Relaxed structures from a DFT study of Mo(C6H6)2 adsorbed on bare Cu(111)

They can include metastable forms and reference structures, such as a clean host or a free molecule. Learned potentials proposed many of the starting structures, and made any amorphous part.

A slab (C12Cu64H12Mo), relaxed in r2SCAN+rVV10 with the first 32 atoms held:
89
Lattice="10.07 0 0 -5.035 8.7209 0 0 0 27" pbc="T T F"
Cu 0 1.454 5
Cu 2.518 1.454 5
Cu 5.035 1.454 5
Cu 7.553 1.454 5
Cu -1.259 3.634 5
Cu 1.259 3.634 5
Cu 3.776 3.634 5
Cu 6.294 3.634 5
Cu -2.518 5.814 5
Cu 0 5.814 5
Cu 2.518 5.814 5
Cu 5.035 5.814 5
Cu -3.776 7.994 5
Cu -1.259 7.994 5
Cu 1.259 7.994 5
Cu 3.776 7.994 5
Cu 1.259 0.727 7.056
Cu 3.776 0.727 7.056
Cu 6.294 0.727 7.056
Cu 8.811 0.727 7.056
Cu 0 2.907 7.056
Cu 2.518 2.907 7.056
Cu 5.035 2.907 7.056
Cu 7.553 2.907 7.056
Cu -1.259 5.087 7.056
Cu 1.259 5.087 7.056
Cu 3.776 5.087 7.056
Cu 6.294 5.087 7.056
Cu -2.518 7.267 7.056
Cu 0 7.267 7.056
Cu 2.518 7.267 7.056
Cu 5.035 7.267 7.056
Cu 2.479 0.022 9.099
Cu 4.999 0.021 9.098
Cu 7.517 0.02 9.096
Cu 10.031 0.021 9.098
Cu 1.221 2.201 9.098
Cu 3.739 2.202 9.112
Cu 6.257 2.201 9.098
Cu 8.775 2.204 9.093
Cu -0.04 4.384 9.093
Cu 2.481 4.383 9.099
Cu 4.997 4.383 9.099
Cu 7.518 4.384 9.094
Cu -1.296 6.559 9.094
Cu 1.22 6.561 9.093
Cu 3.739 6.564 9.098
Cu 6.258 6.561 9.096
Cu -0.056 1.48 11.128
Cu 2.459 1.476 11.131
Cu 5 1.474 11.13
Cu 7.514 1.478 11.126
Cu -1.306 3.661 11.135
Cu 1.2 3.668 11.115
Cu 3.728 3.673 11.131
Cu 6.257 3.667 11.116
Cu -2.564 5.841 11.135
Cu -0.047 5.841 11.135
Cu 2.467 5.849 11.128
Cu 4.989 5.849 11.127
Cu -3.83 8.017 11.127
Cu -1.306 8.01 11.116
Cu 1.218 8.015 11.126
Cu 3.728 8.022 11.14
H 2.488 0.038 14.038
H 4.993 0.015 14.046
C 3.038 0.972 14.036
C 4.46 0.959 14.038
H 1.256 2.22 14.034
C 2.34 2.209 14.032
C 5.182 2.183 14.037
H 6.266 2.173 14.043
C 3.062 3.434 14.032
C 4.483 3.421 14.036
H 2.529 4.377 14.034
H 5.034 4.354 14.037
Mo 3.757 2.198 15.811
H 5.059 0.067 17.572
C 3.075 0.95 17.587
C 4.492 0.989 17.592
H 1.25 2.128 17.554
C 2.332 2.158 17.582
C 5.166 2.236 17.597
H 6.249 2.266 17.58
C 3.006 3.405 17.587
C 4.423 3.443 17.595
H 2.44 4.327 17.562
H 4.939 4.395 17.574
H -2.475 8.719 17.558

A slab (C12Cu64H12Mo), relaxed in r2SCAN+rVV10 with the first 32 atoms held:
89
Lattice="10.07 0 0 -5.035 8.7209 0 0 0 27" pbc="T T F"
Cu 0 1.454 5
Cu 2.518 1.454 5
Cu 5.035 1.454 5
Cu 7.553 1.454 5
Cu -1.259 3.634 5
Cu 1.259 3.634 5
Cu 3.776 3.634 5
Cu 6.294 3.634 5
Cu -2.518 5.814 5
Cu 0 5.814 5
Cu 2.518 5.814 5
Cu 5.035 5.814 5
Cu -3.776 7.994 5
Cu -1.259 7.994 5
Cu 1.259 7.994 5
Cu 3.776 7.994 5
Cu 1.259 0.727 7.056
Cu 3.776 0.727 7.056
Cu 6.294 0.727 7.056
Cu 8.811 0.727 7.056
Cu 0 2.907 7.056
Cu 2.518 2.907 7.056
Cu 5.035 2.907 7.056
Cu 7.553 2.907 7.056
Cu -1.259 5.087 7.056
Cu 1.259 5.087 7.056
Cu 3.776 5.087 7.056
Cu 6.294 5.087 7.056
Cu -2.518 7.267 7.056
Cu 0 7.267 7.056
Cu 2.518 7.267 7.056
Cu 5.035 7.267 7.056
Cu 2.482 0.022 9.099
Cu 5 0.024 9.091
Cu 7.516 0.021 9.098
Cu 10.034 0.02 9.104
Cu 1.224 2.203 9.098
Cu 3.743 2.2 9.094
Cu 6.256 2.199 9.092
Cu 8.774 2.202 9.096
Cu -0.036 4.382 9.101
Cu 2.481 4.38 9.098
Cu 4.999 4.381 9.099
Cu 7.517 4.379 9.095
Cu -1.292 6.562 9.094
Cu 1.221 6.563 9.096
Cu 3.741 6.562 9.104
Cu 6.257 6.562 9.104
Cu -0.046 1.493 11.12
Cu 2.478 1.486 11.125
Cu 4.992 1.479 11.134
Cu 7.503 1.485 11.128
Cu -1.304 3.66 11.139
Cu 1.212 3.662 11.14
Cu 3.729 3.654 11.126
Cu 6.252 3.652 11.125
Cu -2.55 5.833 11.117
Cu -0.045 5.84 11.139
Cu 2.461 5.835 11.121
Cu 4.99 5.829 11.13
Cu -3.81 8.027 11.13
Cu -1.293 8.021 11.123
Cu 1.208 8.022 11.129
Cu 3.722 8.025 11.13
H 0.023 1.058 14.038
H 5.18 4.769 14.048
C 5.153 5.853 14.042
H -2.752 6.074 14.014
C -3.704 6.593 14.028
C -3.738 8.014 14.023
H -2.812 8.578 14.015
C -4.986 8.694 14.042
H 2.98 5.969 14.07
C 3.906 6.534 14.061
C 3.871 7.955 14.055
H 2.92 8.474 14.075
Mo 5.144 7.276 15.819
H -2.667 6.137 17.533
H -2.793 8.634 17.533
H 0.017 1.054 17.574
H 5.302 4.78 17.572
H 3.077 5.92 17.615
C 5.249 5.861 17.597
C 3.987 6.508 17.622
C -3.63 6.63 17.573
C 3.916 7.924 17.62
C -3.702 8.047 17.575
H 2.952 8.418 17.615
C -4.964 8.693 17.598

A slab (C12Cu64H12Mo), relaxed in r2SCAN+rVV10 with the first 32 atoms held:
89
Lattice="10.07 0 0 -5.035 8.7209 0 0 0 27" pbc="T T F"
Cu 0 1.454 5
Cu 2.518 1.454 5
Cu 5.035 1.454 5
Cu 7.553 1.454 5
Cu -1.259 3.634 5
Cu 1.259 3.634 5
Cu 3.776 3.634 5
Cu 6.294 3.634 5
Cu -2.518 5.814 5
Cu 0 5.814 5
Cu 2.518 5.814 5
Cu 5.035 5.814 5
Cu -3.776 7.994 5
Cu -1.259 7.994 5
Cu 1.259 7.994 5
Cu 3.776 7.994 5
Cu 1.259 0.727 7.056
Cu 3.776 0.727 7.056
Cu 6.294 0.727 7.056
Cu 8.811 0.727 7.056
Cu 0 2.907 7.056
Cu 2.518 2.907 7.056
Cu 5.035 2.907 7.056
Cu 7.553 2.907 7.056
Cu -1.259 5.087 7.056
Cu 1.259 5.087 7.056
Cu 3.776 5.087 7.056
Cu 6.294 5.087 7.056
Cu -2.518 7.267 7.056
Cu 0 7.267 7.056
Cu 2.518 7.267 7.056
Cu 5.035 7.267 7.056
Cu 2.48 0.021 9.102
Cu 4.998 0.021 9.101
Cu 7.515 0.018 9.097
Cu 10.033 0.019 9.098
Cu 1.224 2.201 9.098
Cu 3.738 2.202 9.101
Cu 6.254 2.202 9.096
Cu 8.775 2.2 9.093
Cu -0.035 4.382 9.096
Cu 2.481 4.382 9.101
Cu 4.996 4.382 9.1
Cu 7.514 4.381 9.096
Cu -1.296 6.563 9.098
Cu 1.224 6.562 9.099
Cu 3.739 6.561 9.1
Cu 6.254 6.563 9.098
Cu -0.045 1.479 11.124
Cu 2.47 1.48 11.139
Cu 4.986 1.48 11.134
Cu 7.502 1.478 11.116
Cu -1.305 3.657 11.12
Cu 1.213 3.658 11.133
Cu 3.73 3.66 11.139
Cu 6.246 3.66 11.132
Cu -2.567 5.842 11.122
Cu -0.045 5.841 11.125
Cu 2.471 5.839 11.137
Cu 4.988 5.84 11.137
Cu -3.824 8.021 11.137
Cu -1.306 8.021 11.136
Cu 1.212 8.02 11.135
Cu 3.73 8.019 11.133
H -0.624 1.49 13.604
H 6.977 1.795 13.617
H -0.23 4.953 13.566
H -2.699 5.256 13.613
C -0.74 5.052 14.524
C 8.917 1.533 14.555
C 7.512 1.706 14.561
C -2.145 5.224 14.551
H 1.064 4.828 15.707
C -0.008 4.978 15.734
H 0.637 1.332 15.762
C -0.44 1.445 15.775
C 6.812 1.79 15.79
H 5.74 1.941 15.79
Mo -1.633 3.384 15.783
C -2.826 5.324 15.788
H 6.167 5.437 15.803
C 8.932 1.531 17.007
C 7.523 1.704 17.014
C -0.688 5.076 16.976
C -2.097 5.248 17.002
H -0.595 1.486 17.943
H -0.136 5 17.904
H 6.995 1.788 17.956
H -2.616 5.302 17.951

A slab (C12Cu64H12Mo), relaxed in rev-vdW-DF2 with the first 32 atoms held:
89
Lattice="10.204 0 0 -5.102 8.8369 0 0 0 27.3591" pbc="T T F"
Cu 0 1.473 5.066
Cu 2.551 1.473 5.066
Cu 5.102 1.473 5.066
Cu 7.653 1.473 5.066
Cu -1.276 3.682 5.066
Cu 1.276 3.682 5.066
Cu 3.826 3.682 5.066
Cu 6.378 3.682 5.066
Cu -2.551 5.891 5.066
Cu 0 5.891 5.066
Cu 2.551 5.891 5.066
Cu 5.102 5.891 5.066
Cu -3.826 8.1 5.066
Cu -1.276 8.1 5.066
Cu 1.276 8.1 5.066
Cu 3.826 8.1 5.066
Cu 1.276 0.737 7.15
Cu 3.826 0.737 7.15
Cu 6.378 0.737 7.15
Cu 8.928 0.737 7.15
Cu 0 2.946 7.15
Cu 2.551 2.946 7.15
Cu 5.102 2.946 7.15
Cu 7.653 2.946 7.15
Cu -1.276 5.155 7.15
Cu 1.276 5.155 7.15
Cu 3.826 5.155 7.15
Cu 6.378 5.155 7.15
Cu -2.551 7.364 7.15
Cu 0 7.364 7.15
Cu 2.552 7.364 7.15
Cu 5.102 7.364 7.15
Cu 2.516 0.017 9.215
Cu 5.068 0.021 9.218
Cu 7.62 0.018 9.217
Cu 10.171 0.015 9.215
Cu 1.243 2.227 9.215
Cu 3.795 2.228 9.216
Cu 6.342 2.228 9.218
Cu 8.894 2.227 9.216
Cu -0.034 4.437 9.221
Cu 2.519 4.438 9.215
Cu 5.069 4.439 9.214
Cu 7.617 4.438 9.216
Cu -1.31 6.648 9.216
Cu 1.242 6.648 9.216
Cu 3.796 6.648 9.215
Cu 6.341 6.648 9.215
Cu -0.04 1.488 11.267
Cu 2.515 1.491 11.277
Cu 5.061 1.496 11.289
Cu 7.608 1.493 11.279
Cu -1.323 3.702 11.269
Cu 1.243 3.7 11.268
Cu 3.792 3.704 11.278
Cu 6.332 3.705 11.281
Cu -2.598 5.918 11.271
Cu -0.041 5.921 11.27
Cu 2.517 5.918 11.269
Cu 5.062 5.914 11.287
Cu -3.867 8.123 11.287
Cu -1.318 8.127 11.283
Cu 1.235 8.127 11.281
Cu 3.786 8.123 11.287
H 0.045 1.802 14.332
H 2.217 3.071 14.329
C 1.269 3.612 14.344
C 0.039 2.894 14.352
H 8.064 3.05 14.368
C -1.197 3.6 14.368
C -1.203 5.024 14.386
C 1.263 5.036 14.365
H -2.151 5.566 14.394
H 2.206 5.586 14.356
C 0.026 5.742 14.383
H 0.021 6.834 14.395
Mo 0.05 4.295 16.151
H 0.047 1.756 17.859
C 0.057 2.846 17.902
H 2.235 2.992 17.852
H 8.085 3.031 17.903
C 1.296 3.546 17.897
C -1.169 3.568 17.927
C -1.156 4.992 17.947
C 1.309 4.969 17.92
H -2.096 5.546 17.942
H 2.258 5.506 17.892
C 0.083 5.691 17.945
H 0.093 6.783 17.936

A slab (C12Cu64H12Mo), relaxed in vdW-DF2 with the first 32 atoms held:
89
Lattice="10.6168 0 0 -5.3084 9.1944 0 0 0 28.4661" pbc="T T F"
Cu 0 1.533 5.271
Cu 2.655 1.533 5.271
Cu 5.308 1.533 5.271
Cu 7.963 1.533 5.271
Cu -1.327 3.831 5.271
Cu 1.327 3.831 5.271
Cu 3.981 3.831 5.271
Cu 6.636 3.831 5.271
Cu -2.655 6.13 5.271
Cu 0 6.13 5.271
Cu 2.655 6.13 5.271
Cu 5.308 6.13 5.271
Cu -3.981 8.428 5.271
Cu -1.327 8.428 5.271
Cu 1.327 8.428 5.271
Cu 3.981 8.428 5.271
Cu 1.327 0.766 7.439
Cu 3.981 0.766 7.439
Cu 6.636 0.766 7.439
Cu 9.289 0.766 7.439
Cu 0 3.065 7.439
Cu 2.655 3.065 7.439
Cu 5.308 3.065 7.439
Cu 7.963 3.065 7.439
Cu -1.327 5.363 7.439
Cu 1.327 5.363 7.439
Cu 3.981 5.363 7.439
Cu 6.636 5.363 7.439
Cu -2.655 7.662 7.439
Cu 0 7.662 7.439
Cu 2.655 7.662 7.439
Cu 5.308 7.662 7.439
Cu 2.63 0.013 9.591
Cu 5.285 0.015 9.592
Cu 7.939 0.012 9.591
Cu 10.593 0.01 9.589
Cu 1.305 2.308 9.586
Cu 3.958 2.312 9.592
Cu 6.61 2.311 9.591
Cu 9.265 2.307 9.585
Cu -0.023 4.611 9.584
Cu 2.634 4.611 9.587
Cu 5.284 4.611 9.59
Cu 7.935 4.612 9.585
Cu -1.353 6.912 9.586
Cu 1.307 6.912 9.586
Cu 3.96 6.91 9.591
Cu 6.609 6.911 9.589
Cu -0.023 1.541 11.74
Cu 7.937 1.544 11.748
Cu -1.356 3.841 11.72
Cu 1.308 3.841 11.727
Cu 6.609 3.844 11.75
Cu -2.681 6.146 11.738
Cu -0.023 6.147 11.724
Cu 2.634 6.143 11.744
Cu 2.631 1.544 11.753
Cu 5.284 1.546 11.756
Cu 3.959 3.844 11.754
Cu 5.285 6.142 11.757
Cu -4.004 8.441 11.756
Cu -1.352 8.443 11.751
Cu 1.304 8.441 11.752
Cu 3.958 8.441 11.755
H -0.836 2.17 15.195
H 1.581 2.832 15.247
C -0.562 3.217 15.222
C 0.812 3.593 15.249
H 7.999 3.933 15.165
C -1.574 4.219 15.203
C -1.213 5.596 15.216
C 0.16 5.972 15.244
H -1.983 6.357 15.186
H 0.434 7.019 15.237
C 1.173 4.971 15.261
H 2.217 5.257 15.265
Mo -0.24 4.588 17.117
H -0.917 2.152 18.93
H 7.914 3.913 18.895
C -1.66 4.201 18.936
H -2.07 6.34 18.923
H 1.501 2.817 18.993
C -0.645 3.199 18.956
C 0.73 3.576 18.991
C 1.09 4.957 19.007
H 2.133 5.244 19.02
C -1.3 5.581 18.951
C 0.075 5.959 18.987
H 0.347 7.006 18.985
